Relaxed structures: amorphous SiO2/HfO2 with an oxide layer of 75% Tb and 25% Th

Each slab has the added oxide between SiO2 below and HfO2 above. Learned potentials melted, quenched and relaxed it. DFT then relaxed only its middle, for up to 12 steps.

A slab (Hf24O109Si24Tb6Th2), relaxed in r2SCAN:
165
Lattice="10.5 0 0 0 10.5 0 0 0 29" pbc="T T F"
O 0.84 8.941 5.044
O 9.098 7.178 5.287
O 3.725 9.862 5.308
O 5.346 7.885 5.364
O 8.989 4.465 5.549
O 6.382 10.398 5.498
O 1.665 0.791 5.611
O 8.192 1.866 5.704
O 4.191 5.452 5.74
Si 2.143 9.735 5.749
O 2.261 3.598 5.776
O 6.791 5.821 5.764
Si 9.937 8.491 5.823
Si 5.168 9.394 5.931
O 8.937 9.77 5.913
Si 8.383 5.905 6.034
Si 7.77 0.373 6.212
Si 5.375 6.476 6.162
Si 1.586 2.216 6.374
Si 9.028 3.075 6.401
O 0.037 2.566 6.58
Si 2.922 4.879 6.568
O 1.899 6.135 6.807
O 2.336 8.826 7.11
O 10.449 7.977 7.278
Si 1.474 7.513 7.586
O 5.347 9.317 7.56
O 8.534 5.994 7.659
O 7.542 0.557 7.808
O 2.355 1.893 7.76
O 5.153 6.781 7.759
O 8.458 3.424 7.899
O 3.437 4.273 7.998
Si 5.214 8.133 8.675
Si 2.932 2.97 8.813
Si 8.52 4.809 8.769
O 1.727 7.084 9.092
Si 7.419 0.58 9.434
O 4.289 2.264 9.44
O 6.574 7.804 9.454
O 7.178 5.126 9.641
O 9.741 4.771 9.807
O 4.056 8.383 9.766
O 5.898 0.05 9.904
O 6.997 2.106 9.999
O 2.049 3.618 9.953
Si 5.454 1.601 10.321
Tb 2.697 5.659 10.34
Si 6.517 6.433 10.316
O 8.642 10.403 10.256
O 5.02 6.019 10.865
Si 3.711 8.76 11.303
Si 10.074 4.832 11.38
O 0.597 6.099 11.529
O 10.427 8.727 11.46
O 3.281 10.292 11.47
O 0.162 0.844 11.634
O 7.399 7.004 11.551
O 2.433 7.792 11.622
Si 9.55 10.12 11.617
O 5.023 1.672 11.904
O 0.274 3.499 11.881
Si 0.872 7.628 12.168
Si 0.829 2.092 12.372
O 2.447 2.059 12.388
O 8.801 4.985 12.35
Si 3.657 0.998 12.49
O 4.799 8.356 12.454
O 3.055 5.291 12.813
Si 7.843 6.188 12.836
Hf 4.683 6.326 13
O 8.755 10.049 12.987
O 6.502 5.558 13.543
O 0.909 7.489 13.749
O 3.778 0.516 14.039
O 0.535 2.094 13.987
O 8.508 7.088 13.969
O 3.892 7.069 14.643
Tb 1.99 5.816 14.735
Tb 4.943 9.103 14.897
Tb 8.666 9.193 14.984
O 8.563 2.681 15.091
Si 10.152 2.974 15.06
O 10.459 4.562 15.086
O 6.731 0.025 15.311
Tb 2.647 1.823 15.655
Hf 6.814 1.983 15.786
O 3.084 3.915 15.765
O 6.192 3.921 15.791
Th 7.82 5.802 15.861
O 6.359 7.576 15.91
O 10.147 10.313 16.037
O 0.374 2.364 16.392
O 9.333 7.476 16.547
O 4.766 1.722 16.602
Hf 4.623 4.231 17.027
O 4.442 9.335 17.019
O 3.923 6.055 17.354
O 7.068 1.746 17.73
O 8.775 4.949 17.682
Hf 0.275 0.358 17.752
O 2.082 1.535 17.82
Hf 5.392 7.482 17.848
O 6.385 5.675 17.87
O 1.128 5.89 17.879
O 1.502 9.099 17.875
Hf 5.512 0.273 18.018
Hf 0.028 7.614 18.133
O 6.719 9.124 18.085
Th 0.115 3.838 18.193
O 9.634 1.735 18.706
O 3.927 3.594 18.792
O 9.599 9.49 18.75
O 4.018 7.754 19.339
O 4.103 0.376 19.424
Tb 2.821 5.788 19.378
O 9.081 7.094 19.448
Hf 7.764 5.457 19.475
Hf 2.85 2.043 19.59
Hf 7.913 2.229 19.608
Hf 7.941 8.889 19.623
Hf 2.628 9.173 19.554
O 9.129 3.923 19.907
O 1.49 0.388 20.047
O 6.912 0.364 19.976
O 1.569 3.729 19.971
O 6.606 3.775 19.997
O 6.615 7.273 19.967
O 1.406 7.525 20.005
O 2.602 2.088 21.68
O 7.85 2.099 21.672
O 2.604 5.594 21.679
O 7.853 5.585 21.672
O 2.6 9.09 21.68
O 7.848 9.087 21.671
O 0.076 2.092 21.866
O 5.324 2.092 21.866
O 0.079 5.593 21.871
O 5.327 5.591 21.864
O 0.074 9.092 21.866
O 5.322 9.092 21.867
Hf 1.193 0.342 22.162
Hf 6.44 0.342 22.155
Hf 1.196 3.841 22.162
Hf 6.447 3.841 22.157
Hf 1.195 7.343 22.164
Hf 6.442 7.342 22.154
Hf 3.861 2.09 23.262
Hf 9.108 2.091 23.256
Hf 3.864 5.59 23.26
Hf 9.108 5.589 23.258
Hf 3.858 9.09 23.263
Hf 9.107 9.09 23.255
O 2.567 0.34 23.634
O 7.817 0.343 23.62
O 2.572 3.843 23.632
O 7.819 3.843 23.633
O 2.57 7.343 23.636
O 7.818 7.338 23.624
O 5.01 0.341 23.687
O 10.257 0.341 23.684
O 5.014 3.84 23.685
O 10.261 3.839 23.686
O 5.012 7.34 23.683
O 10.258 7.343 23.687

A slab (Hf24O109Si24Tb6Th2), relaxed in r2SCAN:
165
Lattice="10.5 0 0 0 10.5 0 0 0 29" pbc="T T F"
O 9.739 0.756 5.08
O 1.187 9.284 5.21
O 9.006 8.667 5.408
O 8.738 3.546 5.507
O 8.251 6.157 5.492
Si 10.173 9.781 5.667
O 3.973 8.956 5.809
O 6.047 0.08 5.925
O 2.245 6.961 5.867
Si 9.345 2.083 5.991
O 5.645 2.652 6.017
O 3.972 4.904 6.016
O 6.487 8.022 6.078
Si 2.411 8.58 6.082
Si 8.047 7.609 6.205
Si 8.325 4.835 6.429
O 3.032 2.526 6.535
Si 5.438 9.182 6.485
Si 4.377 3.445 6.648
Si 6.451 1.424 6.729
O 0.265 2.458 6.657
Si 2.793 5.747 6.795
O 8.058 1.578 6.851
Si 1.647 2.975 7.289
O 1.712 4.614 7.267
O 6.914 4.845 7.276
O 10.213 9.863 7.288
O 9.506 5.06 7.541
O 2.159 9.079 7.618
O 8.411 7.379 7.814
O 3.34 6.514 8.108
O 5.422 9.258 8.128
O 4.755 3.789 8.209
O 0.404 7.352 8.211
Si 0.667 8.96 8.231
O 5.941 1.275 8.262
Si 9.608 6.411 8.44
O 1.731 2.239 8.719
Si 6.05 4.673 8.657
Si 5.712 10.472 9.163
O 5.547 6.029 9.321
O 7.071 3.808 9.631
Si 3.988 6.408 9.564
O 9.667 2.788 9.806
O 0.755 9.469 9.757
O 9.164 6.28 9.962
Si 0.774 2.498 10.066
O 4.399 10.474 10.107
O 3.8 7.85 10.226
O 6.898 10.358 10.244
O 3.309 5.295 10.491
Si 8.279 3.251 10.593
O 1.239 3.817 10.85
O 1.041 1.208 11.022
Si 4.107 9.191 11.035
Si 1.199 10.109 11.172
Si 8.387 6.173 11.387
O 7.854 1.964 11.476
O 6.837 6.698 11.502
O 8.531 4.511 11.626
Si 2.289 4.771 11.627
Si 7.138 0.491 11.745
O 2.72 9.661 11.736
O 5.207 8.801 12.165
O 1.509 5.933 12.419
O 0.449 9.427 12.382
O 8.054 9.922 12.514
O 9.182 6.835 12.577
O 3.076 3.847 12.728
Si 5.892 7.363 12.692
O 5.95 0.864 12.776
O 4.596 6.452 13.044
Th 2.124 7.743 13.68
Hf 9.496 9.561 13.81
O 9.721 1.039 14.025
Tb 9.68 5.279 13.989
O 6.765 7.417 14.048
Tb 4.342 0.817 14.335
Si 2.54 3.709 14.273
O 7.862 4.02 14.368
O 0.942 4.035 14.487
Tb 5.534 4.911 14.491
O 0.137 7.934 14.463
O 2.624 2.147 14.702
O 5.449 2.75 14.692
Th 7.503 1.893 14.801
O 2.908 9.572 14.908
O 3.339 4.732 15.22
Tb 0.476 2.007 15.564
O 8.614 9.49 15.649
O 2.231 7.208 15.902
O 5.797 0.418 15.967
Tb 7.715 7.414 16.015
O 9.24 5.739 16.108
O 5.979 5.912 16.352
O 0.828 0.118 16.451
O 9.001 1.667 16.512
Hf 2.113 9.054 16.717
Tb 2.111 5.324 17.185
O 0.436 3.548 17.486
Hf 9.432 10.379 17.488
O 0.233 8.636 17.673
O 7.02 8.707 17.662
O 7.325 3.648 17.761
O 3.901 9.339 17.754
O 3.999 4.297 17.943
Hf 9.22 4.762 17.864
Hf 5.776 10.365 17.853
Hf 5.857 5.115 18.15
O 7.621 0.613 18.48
O 7.795 6.164 18.473
O 2.461 6.999 18.548
O 2.382 1.683 18.705
O 0.09 5.922 18.705
O 5.339 1.534 18.91
O 10.208 0.842 19.033
Hf 0.642 2.503 19.313
O 5.38 6.709 19.283
Hf 7.298 2.405 19.352
Hf 3.795 2.84 19.358
Hf 0.515 7.733 19.387
Hf 7.253 7.829 19.438
Hf 3.855 8.107 19.419
O 9.122 3.528 19.711
O 9.114 8.631 19.794
O 5.773 3.834 19.908
O 5.663 9.211 19.861
O 2.12 3.91 19.961
O 2.096 9.02 19.962
O 0.372 2.596 21.531
O 3.897 2.596 21.533
O 7.385 2.594 21.537
O 0.387 7.846 21.529
O 3.907 7.848 21.526
O 7.397 7.845 21.532
O 0.39 5.121 21.729
O 3.895 5.123 21.73
O 7.391 5.124 21.735
O 0.388 10.374 21.722
O 3.893 10.375 21.72
O 7.391 10.375 21.729
Hf 2.14 4.015 22.014
Hf 5.643 4.01 22.023
Hf 9.137 4.009 22.02
Hf 2.141 9.265 22.006
Hf 5.643 9.261 22.01
Hf 9.139 9.26 22.013
Hf 0.384 1.347 23.114
Hf 3.889 1.346 23.115
Hf 7.387 1.347 23.122
Hf 0.393 6.599 23.115
Hf 3.898 6.601 23.114
Hf 7.396 6.601 23.121
O 2.138 0.206 23.532
O 5.635 0.201 23.538
O 9.14 0.201 23.54
O 2.132 2.646 23.481
O 5.637 2.643 23.499
O 9.131 2.644 23.497
O 2.144 5.459 23.538
O 5.642 5.455 23.546
O 9.146 5.453 23.544
O 2.148 7.899 23.478
O 5.648 7.897 23.49
O 9.144 7.896 23.492

A slab (Hf24O109Si24Tb6Th2), relaxed in r2SCAN:
165
Lattice="10.5 0 0 0 10.5 0 0 0 29" pbc="T T F"
O 0.157 7.94 5.133
O 8.508 2.124 5.166
O 2.84 7.321 5.216
O 8 7.351 5.177
O 0.565 1.267 5.321
O 2.162 9.77 5.33
O 5.884 2.443 5.406
O 5.411 6.386 5.381
O 3.276 1.653 5.537
O 7.429 4.682 5.534
O 9.048 9.944 5.532
Si 1.643 8.293 5.713
Si 9.534 1 5.799
Si 7.337 3.072 5.84
Si 9.2 8.319 5.783
Si 1.981 0.748 5.946
Si 6.974 6.236 5.853
Si 3.934 6.487 6.075
O 3.195 5.057 6.3
Si 4.66 1.943 6.355
O 4.979 0.571 7.171
O 1.437 8.235 7.31
O 9.583 1.3 7.402
O 7.467 2.858 7.448
O 4.41 3.12 7.445
O 9.196 7.953 7.386
O 7.012 6.582 7.454
O 4.149 7.168 7.517
O 1.915 0.639 7.591
Si 3.121 4.091 7.588
O 1.792 3.168 7.72
O 7.395 0.229 8.018
Si 8.22 1.629 8.206
Si 5.835 0.018 8.424
Si 8.152 7.243 8.414
Si 1.863 1.843 8.683
O 5.365 9.064 8.8
Si 1.506 8.242 8.921
O 2.957 4.92 8.988
Si 4.434 7.759 8.969
O 8.738 6.061 9.381
O 1.09 6.75 9.355
O 7.628 8.322 9.493
O 5.614 1.114 9.559
O 3.154 1.931 9.644
O 3.031 8.398 9.569
O 0.549 9.339 9.594
O 0.654 1.496 9.668
O 8.362 1.931 9.778
Si 1.663 5.335 9.899
O 5.137 6.676 9.866
O 0.268 4.463 9.956
Si 4.509 1.783 10.545
Si 0.617 0.151 10.6
Tb 6.175 4.967 10.552
Si 9.488 5.266 10.657
O 5.09 3.232 10.926
Si 7.2 8.699 10.993
Si 8.362 1.098 11.176
O 7.323 10.295 11.165
O 8.25 4.485 11.312
O 9.735 0.317 11.405
O 2.229 5.457 11.421
O 1.795 0.008 11.615
O 4.429 0.707 11.749
O 5.737 8.427 11.819
O 10.253 6.091 11.863
O 7.966 7.701 12.03
Tb 3.298 9.248 12.282
O 7.845 1.925 12.433
Si 1.235 6.091 12.558
O 6.124 5.823 12.655
Si 6.576 7.351 12.904
O 1.768 7.593 12.928
Th 6.068 0.537 13.481
Tb 7.186 3.842 13.519
O 5.433 2.539 13.875
O 1.298 5.423 14.037
O 4.396 9.707 14.042
O 6.639 8.011 14.349
O 7.936 5.414 15.046
Hf 1.586 7.55 15.049
O 1.567 9.537 14.98
O 7.428 2.708 15.4
O 3.555 7.681 15.573
O 6.14 0.227 15.687
O 3.505 3.923 15.749
O 10.208 7.53 15.786
Hf 1.552 4.292 15.867
O 10.207 3.566 16.019
Hf 4.791 9.334 16.132
Tb 5.209 2.442 16.234
Th 8.007 7.396 16.239
O 3.433 0.323 16.413
Si 1.871 10.338 16.358
Hf 8.281 4.034 16.516
O 0.901 1.089 16.582
O 1.76 6.091 16.622
Tb 4.293 5.85 16.666
O 5.773 7.604 17.1
O 6.041 4.396 17.155
O 1.739 9.195 17.593
O 1.713 3.542 17.839
O 8.793 5.75 17.803
O 8.898 8.718 17.881
Hf 0.209 2.199 18.101
Tb 0.24 7.399 18.107
O 8.911 3.055 18.211
O 5.269 9.736 18.223
O 5.396 2.261 18.45
O 3.65 5.632 18.704
O 0.176 0.545 19.22
Hf 5.508 4.231 19.332
O 6.254 6.07 19.312
Hf 5.523 7.855 19.256
Hf 2.117 4.604 19.542
O 0.397 5.752 19.504
Hf 5.433 0.678 19.574
O 7.474 0.689 19.577
Hf 9.106 4.579 19.571
Hf 2.068 9.849 19.602
Hf 8.876 9.868 19.559
O 3.377 0.723 19.711
O 0.246 3.292 19.989
O 3.631 8.415 20
O 0.258 8.604 20.016
O 3.716 3.484 20.111
O 7.283 3.659 20.081
O 7.208 8.549 20.058
O 1.975 4.576 21.671
O 5.472 4.583 21.669
O 8.974 4.577 21.666
O 1.976 9.825 21.67
O 5.473 9.832 21.667
O 8.97 9.828 21.668
O 1.973 2.047 21.863
O 5.473 2.055 21.861
O 8.974 2.05 21.863
O 1.973 7.297 21.864
O 5.473 7.305 21.868
O 8.973 7.3 21.858
Hf 7.224 3.169 22.15
Hf 0.224 8.414 22.15
Hf 0.224 3.164 22.152
Hf 3.722 3.168 22.152
Hf 3.722 8.417 22.154
Hf 7.224 8.419 22.151
Hf 8.973 5.83 23.25
Hf 1.972 0.578 23.255
Hf 5.473 0.582 23.251
Hf 8.972 0.579 23.253
Hf 1.972 5.828 23.256
Hf 5.472 5.831 23.256
O 0.223 4.534 23.624
O 3.724 4.536 23.627
O 7.223 4.537 23.624
O 0.221 9.784 23.621
O 3.724 9.786 23.628
O 7.223 9.787 23.625
O 0.223 1.726 23.682
O 3.722 1.728 23.678
O 7.222 1.729 23.676
O 0.22 6.977 23.679
O 3.721 6.977 23.683
O 7.226 6.979 23.677

A slab (Hf24O109Si24Tb6Th2), relaxed in r2SCAN:
165
Lattice="10.5 0 0 0 10.5 0 0 0 30" pbc="T T F"
O 2.934 7.616 5.354
O 2.021 5.082 5.507
O 2.283 10.496 5.722
O 10.009 3.853 5.873
O 4.697 5.555 5.912
Si 3.159 6.142 6.038
O 1.854 2.555 6.127
O 7.084 4.106 6.128
Si 2.674 8.983 6.236
Si 1.091 3.98 6.306
O 6.705 0.15 6.486
Si 2.622 1.268 6.706
O 4.266 1.364 6.693
Si 8.585 3.684 6.719
O 9.384 10.019 6.683
Si 6.032 5.204 6.802
O 4.204 9.258 6.813
Si 5.177 0.056 7.093
O 8.49 2.088 7.063
O 6.965 6.523 7.055
O 1.292 8.655 7.067
Si 8.154 0.487 7.214
O 9.471 7.399 7.286
Si 10.236 8.835 7.478
O 2.877 6.383 7.625
O 1.141 4.42 7.872
O 8.774 4.814 7.899
Si 8.352 6.4 7.918
O 2.164 1.002 8.265
O 5.543 4.683 8.276
Si 2.068 5.465 8.688
O 5.476 10.496 8.656
O 8.065 0.122 8.792
O 3.937 2.654 9.027
O 10.206 9.215 9.059
Si 4.614 4.061 9.426
O 1.05 6.41 9.495
O 8.105 6.716 9.485
Si 2.761 1.688 9.582
O 3.262 4.951 9.704
Si 9.044 9.991 9.924
Si 5.051 10.47 10.219
O 1.572 2.399 10.38
O 3.505 0.602 10.528
O 5.572 3.791 10.699
O 8.277 8.911 10.853
O 4.978 9.057 10.902
O 9.556 0.625 10.955
O 5.92 1.121 11.003
Si 8.389 7.3 10.964
Si 0.813 6.266 11.088
O 8.003 2.726 11.309
O 0.796 4.683 11.402
Si 6.399 2.615 11.495
O 9.889 6.913 11.484
Si 1.23 3.184 11.758
O 2.05 6.86 11.9
Si 9.077 1.728 12.066
O 7.37 6.729 12.065
O 10.429 2.552 12.474
Tb 3.526 8.482 12.452
O 2.547 3.154 12.7
O 5.919 2.694 13.019
O 4.897 6.749 13.034
Tb 3.981 1.371 13.173
O 2.303 10.268 13.18
O 8.439 1.223 13.44
Si 6.463 6.884 13.404
Tb 3.072 5.322 13.469
O 4.783 9.858 13.764
O 6.848 8.315 14.126
O 0.173 8.912 14.162
O 2.552 7.315 14.358
O 0.954 5.002 14.5
O 6.841 5.749 14.504
Si 1.344 10.07 14.462
O 0.458 0.921 14.682
Hf 0.579 6.962 14.841
Si 5.844 9.401 14.878
O 4.414 2.16 15.039
Tb 6.88 2.336 15.086
Tb 8.99 10.215 15.103
O 6.796 0.115 15.323
O 8.541 4.065 15.334
O 3.899 5.169 15.459
Th 0.096 2.977 15.617
O 9.091 6.778 15.57
Si 7.971 5.555 15.671
O 2.012 9.707 15.879
O 5.164 8.741 16.196
O 8.994 1.556 16.378
Hf 3.962 3.481 16.425
Tb 3.462 7.235 16.431
O 2.073 2.682 16.646
O 1.173 7.27 16.616
O 5.934 3.23 16.843
O 9.624 9.304 17.121
O 7.487 5.769 17.201
Hf 1.242 9.152 17.733
Hf 8.879 7.405 17.829
O 9.895 5.344 18.011
O 2.889 5.875 18.101
O 3.158 8.837 18.121
O 6.624 0.602 18.185
O 4.15 0.977 18.163
Hf 5.123 9.603 18.23
O 7.318 8.665 18.316
O 0.896 0.51 18.47
O 3.945 3.489 18.529
Hf 2.395 1.897 18.676
Hf 5.796 2.373 18.727
Th 8.775 0.524 18.791
O 7.959 2.676 18.819
O 0.272 7.708 18.942
O 1.1 3.53 18.961
Hf 1.081 5.784 19.132
O 5.207 7.235 19.108
Hf 8.269 4.68 19.178
Hf 4.351 5.475 19.514
O 6.121 4.326 19.593
O 8.143 6.672 19.571
O 5.277 9.665 20.18
Hf 6.729 7.975 20.331
O 2.71 5.322 20.606
O 2.423 1.987 20.681
O 5.415 1.951 20.73
O 10.401 5.091 20.696
O 7.83 9.762 20.657
O 9.712 1.85 20.768
Hf 0.657 3.211 20.874
O 8.088 4.415 21.139
O 5.177 5.751 21.586
Hf 6.244 3.819 21.733
Hf 6.255 0.265 21.763
O 7.715 7.109 22.043
O 5.733 8.55 22.317
O 2.206 10.358 22.316
O 1.841 3.714 22.441
O 10.216 10.333 22.439
O 7.118 2.171 22.451
O 2.06 6.974 22.456
Hf 3.417 1.722 22.578
Hf 9.023 1.579 22.73
O 4.465 3.54 22.73
Hf 9.056 5.402 22.695
O 10.102 7.192 22.694
Hf 3.36 5.335 22.755
Hf 3.648 8.759 22.764
O 9.711 3.498 22.935
O 4.644 0.182 23.002
Hf 8.719 8.701 23.101
O 7.716 10.495 23.099
O 7.147 4.914 23.475
Hf 6.273 6.778 23.554
O 4.278 6.925 23.816
Hf 1.024 10.431 24.029
Hf 0.848 3.547 24.135
O 2.236 1.763 24.241
Hf 0.963 7.085 24.154
O 10.232 1.581 24.423
O 2.317 8.81 24.395
O 2.229 5.189 24.464
O 10.252 5.372 24.476
O 7.549 7.905 24.506
O 10.29 8.842 24.579

A slab (Hf24O109Si24Tb6Th2), relaxed in r2SCAN:
165
Lattice="10.5 0 0 0 10.5 0 0 0 30" pbc="T T F"
O 0.076 7.246 5.456
O 2.615 6.814 5.632
O 3.907 4.44 6.037
O 7.717 6.801 5.985
O 5.443 2.107 6.123
O 1.752 9.341 6.098
O 6.523 4.466 6.174
Si 1.427 7.761 6.208
O 3.986 0.092 6.282
O 5.176 6.732 6.274
Si 9.23 7.217 6.385
Si 3.738 6.014 6.465
O 6.92 10.473 6.468
Si 5.208 3.607 6.6
O 9.103 8.836 6.571
Si 6.545 5.991 6.741
Si 5.449 0.635 6.802
Si 2.524 10.424 7.03
Si 8.323 10.082 7.239
O 1.488 1.186 7.256
O 9.348 0.839 7.441
O 9.539 5.99 7.429
O 10.342 3.313 7.47
O 1.266 7.563 7.824
Si 0.108 1.765 7.95
O 3.376 6.123 8.05
O 5.057 3.62 8.216
Si 10.142 4.735 8.25
O 5.37 0.556 8.421
O 6.45 5.825 8.392
O 2.964 9.984 8.549
O 7.96 9.428 8.665
Si 2.001 6.512 8.821
O 1.083 5.178 8.861
Si 5.653 4.68 9.279
Si 4.172 0.146 9.427
O 0.182 1.555 9.517
O 9.252 4.452 9.574
O 8.523 6.878 9.949
Si 8.045 8.435 9.971
O 3.6 1.486 10.202
O 2.334 7.137 10.226
O 6.87 4.408 10.323
O 4.468 5.102 10.292
Si 8.252 5.295 10.537
O 4.626 9.694 10.607
O 6.652 8.262 10.781
Si 0.385 1.25 11.069
O 9.006 9.207 11.08
O 1.108 10.313 11.354
O 6.931 0.243 11.578
O 1.439 2.351 11.597
Si 5.89 9.469 11.557
Si 3.018 1.954 11.654
O 9.413 1.273 11.756
Si 2.196 7.088 11.836
Si 4.276 4.855 11.872
O 3.752 3.307 12.132
O 8.444 5.405 12.137
Si 8.479 10.485 12.069
O 0.671 6.927 12.248
O 2.813 8.502 12.324
O 3.039 5.8 12.387
Si 2.069 9.904 12.631
O 3.17 0.675 12.709
O 5.395 5.041 12.977
O 5.482 9.068 13.034
Th 9.252 7.47 13.081
O 8.578 9.904 13.538
O 1.226 9.742 13.951
Tb 7.093 4.344 14.302
O 7.225 7.546 14.346
O 5.346 2.563 14.431
Si 5.901 8.49 14.514
O 1.998 2.715 14.644
Tb 3.685 4.165 14.628
O 10.09 7.836 15.01
O 4.587 7.744 15.072
O 8.702 5.488 15.336
Th 4.297 0.987 15.525
O 10.208 1.141 15.53
O 6.181 9.823 15.45
Si 1.136 1.928 15.771
O 5.641 4.953 15.849
Hf 0.568 9.551 15.867
Tb 7.962 0.781 15.984
O 2.092 0.633 16.113
O 7.742 3.043 16.138
O 2.94 5.485 16.2
Hf 8.417 7.253 16.253
O 3.908 2.988 16.682
Hf 4.642 6.565 16.69
O 9.092 9.267 16.741
O 5.936 1.373 16.916
O 1.888 8.531 16.876
O 6.547 7.465 16.987
O 0.91 2.925 17.055
Hf 5.974 3.431 17.352
Tb 9.354 4.274 17.4
Hf 2.55 4.152 17.835
O 9.077 6.496 17.923
O 0.562 0.001 18.214
O 7.821 0.384 18.235
O 0.87 5.173 18.247
Tb 5.988 9.404 18.218
O 3.95 10.464 18.244
O 7.31 4.676 18.298
O 4.367 5.083 18.305
O 4.398 7.766 18.368
Hf 2.227 9.242 18.7
Hf 9.283 9.435 18.826
O 2.728 2.634 19.24
O 9.161 2.695 19.174
O 5.845 2.533 19.285
O 0.238 8.216 19.294
O 7.66 8.289 19.359
Tb 0.657 1.698 19.647
Hf 7.733 6.255 19.586
Hf 4.157 1.299 19.789
Hf 7.637 1.607 19.846
Hf 0.761 6.399 19.829
Hf 4.081 6.398 19.873
O 2.479 7.7 19.966
O 5.912 0.132 20.264
O 2.425 0.17 20.316
O 2.468 5.222 20.308
O 9.447 5.51 20.343
O 9.326 0.258 20.351
O 5.934 5.743 20.371
O 0.679 1.373 21.974
O 4.17 1.373 21.974
O 7.676 1.368 21.972
O 0.682 6.62 21.955
O 4.165 6.621 21.956
O 7.675 6.615 21.953
O 0.677 4.091 22.167
O 4.177 4.092 22.167
O 7.677 4.086 22.158
O 0.68 9.345 22.157
O 4.175 9.345 22.157
O 7.677 9.341 22.15
Hf 2.427 5.208 22.445
Hf 5.928 5.203 22.441
Hf 9.427 5.202 22.441
Hf 5.928 10.459 22.449
Hf 9.429 10.458 22.45
Hf 2.427 10.464 22.454
Hf 0.679 7.868 23.541
Hf 4.175 7.87 23.542
Hf 7.678 7.867 23.537
Hf 0.677 2.621 23.561
Hf 4.177 2.622 23.561
Hf 7.677 2.619 23.557
O 2.426 1.326 23.937
O 5.927 1.323 23.927
O 9.427 1.321 23.929
O 2.426 6.576 23.92
O 5.925 6.574 23.907
O 9.428 6.571 23.909
O 2.427 3.771 23.98
O 5.93 3.768 23.979
O 9.424 3.766 23.979
O 2.427 9.018 23.973
O 5.929 9.014 23.968
O 9.426 9.011 23.967
